Relaxed structures: Pm-3m KMgF3(100) on F-43m HfPdSn(100)

5 cells of KMgF3(100) on 4 of HfPdSn(100), with [02-1] along [01-1]; the film is strained by +0.9% and +0.9% in the plane and −0.3% along its normal. The learned potential PET-MAD placed the film on the substrate, for up to three pairs of terminations. DFT then relaxed up to 6 Å on each side of the interface, with the rest of the substrate held and the rest of the film rigid, and the same atoms of each slab alone.

The interface (75 F, 28 Hf, 25 K, 25 Mg, 28 Pd and 28 Sn atoms), relaxed in r2SCAN+rVV10:
209
Lattice="0 8.911 0 -8.911 0 0 0 0 56" pbc="T T F"
Pd -2.224 4.452 7.359
Pd -6.68 8.907 7.359
Sn -2.226 2.048 8.505
Sn -6.682 2.405 8.503
Sn -6.682 6.503 8.505
Sn -2.226 6.86 8.503
Hf -4.443 0.002 8.731
Hf -0.012 0.003 8.728
Hf -8.899 4.457 8.731
Hf -4.468 4.459 8.728
Pd -8.91 2.229 10.247
Pd -4.455 2.228 10.248
Pd -4.454 6.684 10.247
Pd 0 6.684 10.248
Sn -8.909 0 11.812
Sn -4.458 0.001 11.813
Hf -6.682 2.232 11.794
Hf -2.227 2.225 11.794
Sn -4.453 4.456 11.812
Sn -0.002 4.456 11.813
Hf -6.682 6.68 11.794
Hf -2.227 6.688 11.794
Pd -6.683 0 13.37
Pd -2.228 0 13.37
Pd -6.683 4.455 13.37
Pd -2.228 4.455 13.37
Hf -4.455 0 14.945
Hf 0 0 14.945
Sn -6.683 2.228 14.945
Sn -2.228 2.228 14.945
Hf -4.455 4.455 14.945
Hf 0 4.455 14.945
Sn -6.683 6.683 14.945
Sn -2.228 6.683 14.945
Pd -4.455 2.228 16.52
Pd 0 2.228 16.52
Pd -4.455 6.683 16.52
Pd 0 6.683 16.52
Sn -4.455 0 18.095
Sn 0 0 18.095
Hf -6.683 2.228 18.095
Hf -2.228 2.228 18.095
Sn -4.455 4.455 18.095
Sn 0 4.455 18.095
Hf -6.683 6.683 18.095
Hf -2.228 6.683 18.095
Pd -6.683 0 19.671
Pd -2.228 0 19.671
Pd -6.683 4.455 19.671
Pd -2.228 4.455 19.671
Hf -4.455 0 21.246
Hf 0 0 21.246
Sn -6.683 2.228 21.246
Sn -2.228 2.228 21.246
Hf -4.455 4.455 21.246
Hf 0 4.455 21.246
Sn -6.683 6.683 21.246
Sn -2.228 6.683 21.246
Pd -4.455 2.228 22.821
Pd 0 2.228 22.821
Pd -4.455 6.683 22.821
Pd 0 6.683 22.821
Sn -8.901 0.002 24.378
Hf -6.677 2.214 24.407
Hf -2.231 2.234 24.397
Sn -8.909 4.452 24.398
Sn -4.461 4.457 24.376
Hf -6.68 6.675 24.407
Hf -2.229 6.697 24.397
Sn -4.456 8.908 24.406
Pd -2.248 0.011 25.946
Pd -2.216 4.486 25.93
Pd -6.705 4.436 25.954
Pd -6.649 8.907 25.965
Hf -4.462 4.364 27.429
Hf -0.007 8.802 27.418
Sn -6.57 2.212 27.638
Sn -2.334 2.283 27.589
Hf -0.009 4.529 27.631
Sn -6.836 6.671 27.619
Sn -2.107 6.693 27.626
Hf -4.406 0.146 27.682
Pd -0.01 1.991 28.796
Pd -4.484 6.544 28.763
F -8.873 4.512 29.749
F -4.256 0.387 29.802
Mg -4.96 2.135 30.725
Mg -6.389 5.809 30.817
Mg -1.424 3.705 30.876
F -5.779 3.943 30.853
Mg -2.803 7.261 30.858
F -1.229 8.38 30.876
Mg -8.326 0.254 31.009
F -3.148 2.857 30.97
F -7.529 7.361 31.018
F -6.588 1.131 31.087
F -2.08 5.516 31.111
F -0.332 2.069 31.165
F -4.684 6.666 31.23
F -4.785 1.984 32.81
F -6.687 5.557 32.802
F -2.918 7.572 32.835
F -8.386 0.221 32.945
K -2.112 1.18 32.903
K -7.442 2.93 32.887
F -1.154 3.849 32.857
K -3.921 4.681 32.867
K -0.334 6.521 32.905
K -5.709 8.331 32.927
Mg -4.789 2.049 34.819
F -3.008 2.948 34.818
F -5.675 3.834 34.813
Mg -1.22 3.84 34.834
Mg -6.579 5.612 34.817
F -2.129 5.622 34.811
F -4.789 6.504 34.777
Mg -3.003 7.412 34.824
Mg -8.36 0.27 34.873
F -3.906 0.273 34.861
F -6.576 1.173 34.854
F -0.339 2.056 34.859
F -8.355 4.73 34.864
F -7.449 7.395 34.858
F -1.224 8.286 34.895
F -8.354 0.272 36.813
K -2.116 1.163 36.813
F -4.79 2.054 36.813
K -7.463 2.945 36.813
F -1.225 3.836 36.813
K -3.898 4.727 36.813
F -6.572 5.618 36.813
K -0.334 6.509 36.813
F -3.007 7.4 36.813
K -5.681 8.292 36.813
Mg -8.354 0.272 38.783
F -3.898 0.272 38.783
F -6.572 1.163 38.783
Mg -4.79 2.054 38.783
F -0.334 2.054 38.783
F -3.007 2.945 38.783
F -5.681 3.836 38.783
Mg -1.225 3.836 38.783
F -8.354 4.727 38.783
Mg -6.572 5.618 38.783
F -2.116 5.618 38.783
F -4.79 6.509 38.783
F -7.463 7.4 38.783
Mg -3.007 7.4 38.783
F -1.225 8.292 38.783
F -8.354 0.272 40.753
K -2.116 1.163 40.753
F -4.79 2.054 40.753
K -7.463 2.945 40.753
F -1.225 3.836 40.753
K -3.898 4.727 40.753
F -6.572 5.618 40.753
K -0.334 6.509 40.753
F -3.007 7.4 40.753
K -5.681 8.292 40.753
Mg -8.354 0.272 42.722
F -3.898 0.272 42.722
F -6.572 1.163 42.722
Mg -4.79 2.054 42.722
F -0.334 2.054 42.722
F -3.007 2.945 42.722
F -5.681 3.836 42.722
Mg -1.225 3.836 42.722
F -8.354 4.727 42.722
Mg -6.572 5.618 42.722
F -2.116 5.618 42.722
F -4.79 6.509 42.722
F -7.463 7.4 42.722
Mg -3.007 7.4 42.722
F -1.225 8.292 42.722
F -8.355 0.272 44.699
K -2.118 1.16 44.685
F -4.79 2.055 44.699
K -7.464 2.942 44.685
F -1.226 3.837 44.699
K -3.9 4.724 44.685
F -6.573 5.619 44.699
K -0.336 6.506 44.685
F -3.008 7.401 44.699
K -5.682 8.289 44.685
Mg -8.356 0.272 46.683
F -3.898 0.272 46.667
F -6.572 1.162 46.665
Mg -4.792 2.054 46.683
F -0.334 2.054 46.667
F -3.008 2.944 46.665
F -5.681 3.837 46.667
Mg -1.227 3.836 46.683
F -8.354 4.726 46.665
Mg -6.574 5.618 46.683
F -2.116 5.619 46.667
F -4.79 6.509 46.665
F -7.463 7.401 46.667
Mg -3.01 7.4 46.683
F -1.226 8.291 46.665
K -2.115 1.163 48.566
K -7.462 2.945 48.566
K -3.897 4.727 48.566
K -0.333 6.51 48.566
K -5.679 8.292 48.566
F -8.357 0.273 48.652
F -4.792 2.055 48.652
F -1.228 3.838 48.652
F -6.574 5.62 48.652
F -3.01 7.402 48.652

The strained slab of Pm-3m KMgF3(100) alone (75 F, 25 K and 25 Mg atoms), relaxed in r2SCAN+rVV10:
125
Lattice="0 8.911 0 -8.911 0 0 0 0 32" pbc="T T F"
F -3.886 0.265 7.086
F -6.557 1.157 7.094
F -0.321 2.048 7.088
F -2.993 2.94 7.088
F -5.667 3.831 7.088
F -8.34 4.722 7.093
F -2.104 5.613 7.089
F -4.776 6.505 7.091
F -7.451 7.394 7.088
F -1.21 8.287 7.091
Mg -8.339 0.267 7.2
Mg -4.773 2.047 7.199
Mg -1.211 3.831 7.2
Mg -6.557 5.614 7.2
Mg -2.993 7.395 7.201
F -8.341 0.265 9.131
K -2.099 1.158 9.071
F -4.773 2.048 9.131
K -7.444 2.941 9.071
F -1.215 3.829 9.132
K -3.88 4.721 9.073
F -6.557 5.615 9.131
K -0.314 6.505 9.072
F -2.995 7.396 9.131
K -5.663 8.289 9.071
Mg -8.339 0.266 11.105
F -3.884 0.265 11.097
F -6.555 1.158 11.095
Mg -4.774 2.048 11.105
F -0.32 2.048 11.096
F -2.993 2.939 11.098
F -5.667 3.828 11.095
Mg -1.21 3.83 11.105
F -8.339 4.721 11.094
Mg -6.556 5.613 11.105
F -2.102 5.612 11.096
F -4.774 6.503 11.098
F -7.448 7.394 11.097
Mg -2.993 7.395 11.105
F -1.21 8.285 11.097
F -8.338 0.266 13.075
K -2.1 1.157 13.075
F -4.774 2.048 13.075
K -7.447 2.939 13.075
F -1.209 3.83 13.075
K -3.883 4.722 13.075
F -6.556 5.613 13.075
K -0.318 6.504 13.075
F -2.992 7.395 13.075
K -5.665 8.286 13.075
Mg -8.338 0.266 15.045
F -3.883 0.266 15.045
F -6.556 1.157 15.045
Mg -4.774 2.048 15.045
F -0.318 2.048 15.045
F -2.992 2.939 15.045
F -5.665 3.83 15.045
Mg -1.209 3.83 15.045
F -8.338 4.722 15.045
Mg -6.556 5.613 15.045
F -2.1 5.613 15.045
F -4.774 6.504 15.045
F -7.447 7.395 15.045
Mg -2.992 7.395 15.045
F -1.209 8.286 15.045
F -8.338 0.266 17.015
K -2.1 1.157 17.015
F -4.774 2.048 17.015
K -7.447 2.939 17.015
F -1.209 3.83 17.015
K -3.883 4.722 17.015
F -6.556 5.613 17.015
K -0.318 6.504 17.015
F -2.992 7.395 17.015
K -5.665 8.286 17.015
Mg -8.338 0.266 18.984
F -3.883 0.266 18.984
F -6.556 1.157 18.984
Mg -4.774 2.048 18.984
F -0.318 2.048 18.984
F -2.992 2.939 18.984
F -5.665 3.83 18.984
Mg -1.209 3.83 18.984
F -8.338 4.722 18.984
Mg -6.556 5.613 18.984
F -2.1 5.613 18.984
F -4.774 6.504 18.984
F -7.447 7.395 18.984
Mg -2.992 7.395 18.984
F -1.209 8.286 18.984
K -2.102 1.154 20.947
K -7.449 2.936 20.947
K -3.884 4.719 20.947
K -0.32 6.501 20.947
K -5.666 8.283 20.947
F -8.339 0.267 20.961
F -4.775 2.049 20.961
F -1.21 3.831 20.961
F -6.557 5.613 20.961
F -2.993 7.396 20.961
Mg -8.341 0.266 22.945
F -3.883 0.267 22.928
F -6.556 1.157 22.927
Mg -4.776 2.048 22.945
F -0.318 2.049 22.928
F -2.992 2.939 22.927
F -5.665 3.831 22.928
Mg -1.212 3.83 22.945
F -8.339 4.721 22.927
Mg -6.558 5.612 22.945
F -2.101 5.613 22.928
F -4.774 6.503 22.927
F -7.447 7.396 22.928
Mg -2.994 7.395 22.945
F -1.21 8.285 22.927
K -2.099 1.157 24.828
K -7.446 2.94 24.828
K -3.881 4.722 24.828
K -0.317 6.504 24.828
K -5.664 8.286 24.828
F -8.341 0.268 24.914
F -4.777 2.05 24.914
F -1.212 3.832 24.914
F -6.559 5.614 24.914
F -2.994 7.396 24.914

The interface (75 F, 28 Hf, 25 K, 25 Mg, 28 Pd and 28 Sn atoms), relaxed in r2SCAN+rVV10:
209
Lattice="0 8.911 0 -8.911 0 0 0 0 56" pbc="T T F"
Pd -2.224 4.452 7.206
Pd -6.68 8.907 7.206
Sn -6.682 2.405 8.35
Sn -2.226 6.86 8.35
Sn -2.226 2.048 8.352
Sn -6.682 6.503 8.352
Hf -4.443 0.002 8.577
Hf -0.012 0.003 8.575
Hf -8.899 4.457 8.577
Hf -4.468 4.459 8.575
Pd -8.91 2.229 10.093
Pd -4.455 2.228 10.094
Pd -4.454 6.684 10.093
Pd 0 6.684 10.094
Hf -6.682 2.232 11.64
Hf -2.227 2.225 11.64
Hf -6.682 6.68 11.64
Hf -2.227 6.688 11.64
Sn -8.909 0 11.659
Sn -4.458 0.001 11.66
Sn -4.453 4.456 11.659
Sn -0.002 4.456 11.66
Pd -6.683 0 13.216
Pd -2.228 0 13.216
Pd -6.683 4.455 13.216
Pd -2.228 4.455 13.216
Hf -4.455 0 14.791
Hf 0 0 14.791
Sn -6.683 2.228 14.791
Sn -2.228 2.228 14.791
Hf -4.455 4.455 14.791
Hf 0 4.455 14.791
Sn -6.683 6.683 14.791
Sn -2.228 6.683 14.791
Pd -4.455 2.228 16.367
Pd 0 2.228 16.367
Pd -4.455 6.683 16.367
Pd 0 6.683 16.367
Sn -4.455 0 17.942
Sn 0 0 17.942
Hf -6.683 2.228 17.942
Hf -2.228 2.228 17.942
Sn -4.455 4.455 17.942
Sn 0 4.455 17.942
Hf -6.683 6.683 17.942
Hf -2.228 6.683 17.942
Pd -6.683 0 19.517
Pd -2.228 0 19.517
Pd -6.683 4.455 19.517
Pd -2.228 4.455 19.517
Hf -4.455 0 21.092
Hf 0 0 21.092
Sn -6.683 2.228 21.092
Sn -2.228 2.228 21.092
Hf -4.455 4.455 21.092
Hf 0 4.455 21.092
Sn -6.683 6.683 21.092
Sn -2.228 6.683 21.092
Pd -4.455 2.228 22.668
Pd 0 2.228 22.668
Pd -4.455 6.683 22.668
Pd 0 6.683 22.668
Sn -4.454 0 24.21
Sn -0.002 0 24.21
Hf -6.679 2.235 24.248
Sn -4.455 4.458 24.24
Sn -0.001 4.453 24.241
Hf -6.688 6.677 24.248
Hf -2.225 2.234 24.257
Hf -2.231 6.675 24.257
Pd -6.684 0.001 25.752
Pd -6.684 4.456 25.786
Pd -2.227 4.455 25.808
Pd -2.228 8.909 25.77
Hf -0.017 0.015 27.279
Hf -4.439 8.892 27.277
Hf -0.024 4.435 27.357
Hf -4.432 4.475 27.352
Sn -6.439 2.228 27.471
Sn -6.928 6.685 27.47
Sn -2.328 2.212 27.558
Sn -2.129 6.697 27.561
Pd -8.744 2.164 28.77
Pd -4.624 6.741 28.771
F -7.809 1.717 30.989
F -0.426 5.198 31.046
F -5.568 7.047 30.993
K -4.851 0.869 31.081
F -4.041 3.566 31.058
K -6.685 4.384 31.06
K -8.535 7.901 31.07
F -2.239 8.841 31.103
K -2.97 6.138 31.248
K -1.505 2.617 31.253
F -6.691 8.838 32.915
Mg -7.615 1.699 32.986
F -5.833 2.592 32.959
Mg -4.053 3.507 33.024
Mg -0.417 5.258 33.019
F -7.549 6.174 32.955
Mg -5.768 7.066 32.989
Mg -2.236 8.837 33.041
F -0.467 0.815 33.08
F -3.169 1.714 33.064
F -8.466 3.484 33.06
F -2.234 4.382 33.092
F -4.916 5.281 33.064
F -1.303 7.049 33.056
F -4.005 7.948 33.083
K -4.922 0.818 35.005
F -7.559 1.689 34.984
K -1.346 2.598 35.024
F -4.051 3.486 35
K -6.692 4.382 35.005
F -0.419 5.28 34.998
K -3.124 6.166 35.024
F -5.825 7.076 34.985
K -8.461 7.946 35.004
F -2.235 8.836 35.011
F -0.454 0.818 36.975
Mg -7.582 1.709 36.975
F -3.127 1.709 36.975
F -5.8 2.6 36.975
F -8.473 3.491 36.975
Mg -4.018 3.491 36.975
F -2.236 4.382 36.975
F -4.909 5.273 36.975
Mg -0.454 5.273 36.975
F -7.582 6.165 36.975
Mg -5.8 7.056 36.975
F -1.345 7.056 36.975
F -4.018 7.947 36.975
F -6.691 8.838 36.975
Mg -2.236 8.838 36.975
K -4.909 0.818 38.945
F -7.582 1.709 38.945
K -1.345 2.6 38.945
F -4.018 3.491 38.945
K -6.691 4.382 38.945
F -0.454 5.273 38.945
K -3.127 6.165 38.945
F -5.8 7.056 38.945
K -8.473 7.947 38.945
F -2.236 8.838 38.945
F -0.454 0.818 40.914
Mg -7.582 1.709 40.914
F -3.127 1.709 40.914
F -5.8 2.6 40.914
F -8.473 3.491 40.914
Mg -4.018 3.491 40.914
F -2.236 4.382 40.914
F -4.909 5.273 40.914
Mg -0.454 5.273 40.914
F -7.582 6.165 40.914
Mg -5.8 7.056 40.914
F -1.345 7.056 40.914
F -4.018 7.947 40.914
F -6.691 8.838 40.914
Mg -2.236 8.838 40.914
K -4.909 0.818 42.884
F -7.582 1.709 42.884
K -1.345 2.6 42.884
F -4.018 3.491 42.884
K -6.691 4.382 42.884
F -0.454 5.273 42.884
K -3.127 6.165 42.884
F -5.8 7.056 42.884
K -8.473 7.947 42.884
F -2.236 8.838 42.884
F -0.456 0.818 44.863
Mg -7.582 1.71 44.854
F -3.13 1.708 44.863
F -5.802 2.6 44.863
F -8.477 3.49 44.863
Mg -4.018 3.493 44.854
F -2.238 4.382 44.863
F -4.912 5.272 44.863
Mg -0.454 5.275 44.854
F -7.585 6.164 44.863
Mg -5.8 7.057 44.854
F -1.348 7.054 44.863
F -4.02 7.946 44.863
F -6.695 8.836 44.863
Mg -2.236 8.839 44.854
F -7.584 1.709 46.827
F -4.019 3.491 46.827
F -0.455 5.273 46.827
F -5.802 7.056 46.827
F -2.237 8.838 46.827
K -4.911 0.818 46.883
K -1.346 2.6 46.883
K -6.693 4.382 46.883
K -3.129 6.165 46.883
K -8.475 7.947 46.883
Mg -7.585 1.71 48.758
Mg -4.021 3.492 48.758
Mg -0.456 5.274 48.758
Mg -5.803 7.056 48.758
Mg -2.239 8.838 48.758
F -0.457 0.817 48.862
F -3.132 1.709 48.868
F -5.804 2.599 48.862
F -8.478 3.491 48.868
F -2.24 4.381 48.862
F -4.914 5.273 48.868
F -7.586 6.164 48.862
F -1.35 7.055 48.868
F -4.022 7.946 48.862
F -6.696 8.838 48.868

The strained slab of Pm-3m KMgF3(100) alone (75 F, 25 K and 25 Mg atoms), relaxed in r2SCAN+rVV10:
125
Lattice="0 8.911 0 -8.911 0 0 0 0 32" pbc="T T F"
F -7.584 1.708 7.091
F -4.019 3.49 7.091
F -0.455 5.273 7.091
F -5.801 7.055 7.091
F -2.237 8.837 7.091
K -4.908 0.817 7.176
K -1.344 2.599 7.176
K -6.691 4.381 7.176
K -3.126 6.163 7.176
K -8.473 7.945 7.176
F -0.454 0.817 9.078
Mg -7.583 1.708 9.053
F -3.128 1.708 9.078
F -5.801 2.599 9.078
F -8.474 3.49 9.078
Mg -4.019 3.49 9.053
F -2.236 4.381 9.078
F -4.91 5.272 9.078
Mg -0.454 5.272 9.053
F -7.583 6.163 9.078
Mg -5.801 7.054 9.053
F -1.346 7.054 9.078
F -4.019 7.945 9.078
F -6.692 8.837 9.078
Mg -2.236 8.837 9.053
F -7.583 1.708 11.042
F -4.019 3.49 11.042
F -0.454 5.272 11.042
F -5.801 7.055 11.042
F -2.236 8.837 11.042
K -4.908 0.817 11.055
K -1.344 2.599 11.055
K -6.69 4.381 11.055
K -3.126 6.163 11.055
K -8.473 7.946 11.055
F -0.453 0.817 13.019
Mg -7.582 1.708 13.019
F -3.127 1.708 13.019
F -5.8 2.599 13.019
F -8.473 3.49 13.019
Mg -4.018 3.49 13.019
F -2.236 4.381 13.019
F -4.909 5.272 13.019
Mg -0.453 5.272 13.019
F -7.582 6.163 13.019
Mg -5.8 7.055 13.019
F -1.344 7.055 13.019
F -4.018 7.946 13.019
F -6.691 8.837 13.019
Mg -2.236 8.837 13.019
K -4.909 0.817 14.989
F -7.582 1.708 14.989
K -1.344 2.599 14.989
F -4.018 3.49 14.989
K -6.691 4.381 14.989
F -0.453 5.272 14.989
K -3.127 6.163 14.989
F -5.8 7.055 14.989
K -8.473 7.946 14.989
F -2.236 8.837 14.989
F -0.453 0.817 16.959
Mg -7.582 1.708 16.959
F -3.127 1.708 16.959
F -5.8 2.599 16.959
F -8.473 3.49 16.959
Mg -4.018 3.49 16.959
F -2.236 4.381 16.959
F -4.909 5.272 16.959
Mg -0.453 5.272 16.959
F -7.582 6.163 16.959
Mg -5.8 7.055 16.959
F -1.344 7.055 16.959
F -4.018 7.946 16.959
F -6.691 8.837 16.959
Mg -2.236 8.837 16.959
K -4.909 0.817 18.928
F -7.582 1.708 18.928
K -1.344 2.599 18.928
F -4.018 3.49 18.928
K -6.691 4.381 18.928
F -0.453 5.272 18.928
K -3.127 6.163 18.928
F -5.8 7.055 18.928
K -8.473 7.946 18.928
F -2.236 8.837 18.928
F -0.456 0.817 20.907
Mg -7.582 1.71 20.899
F -3.13 1.707 20.907
F -5.802 2.599 20.907
F -8.477 3.489 20.907
Mg -4.018 3.492 20.899
F -2.238 4.381 20.907
F -4.912 5.271 20.907
Mg -0.453 5.274 20.899
F -7.585 6.163 20.907
Mg -5.8 7.056 20.899
F -1.348 7.053 20.907
F -4.02 7.946 20.907
F -6.694 8.835 20.907
Mg -2.236 8.838 20.899
K -4.911 0.817 22.927
F -7.584 1.708 22.871
K -1.346 2.599 22.927
F -4.019 3.49 22.871
K -6.693 4.381 22.927
F -0.455 5.272 22.871
K -3.128 6.164 22.927
F -5.802 7.055 22.871
K -8.475 7.946 22.927
F -2.237 8.837 22.871
Mg -7.585 1.709 24.802
Mg -4.021 3.491 24.802
Mg -0.456 5.273 24.802
Mg -5.803 7.055 24.802
Mg -2.239 8.837 24.802
F -0.457 0.816 24.906
F -3.132 1.708 24.912
F -5.804 2.598 24.906
F -8.478 3.49 24.912
F -2.24 4.38 24.906
F -4.914 5.272 24.912
F -7.586 6.163 24.906
F -1.349 7.054 24.912
F -4.022 7.945 24.906
F -6.696 8.837 24.912
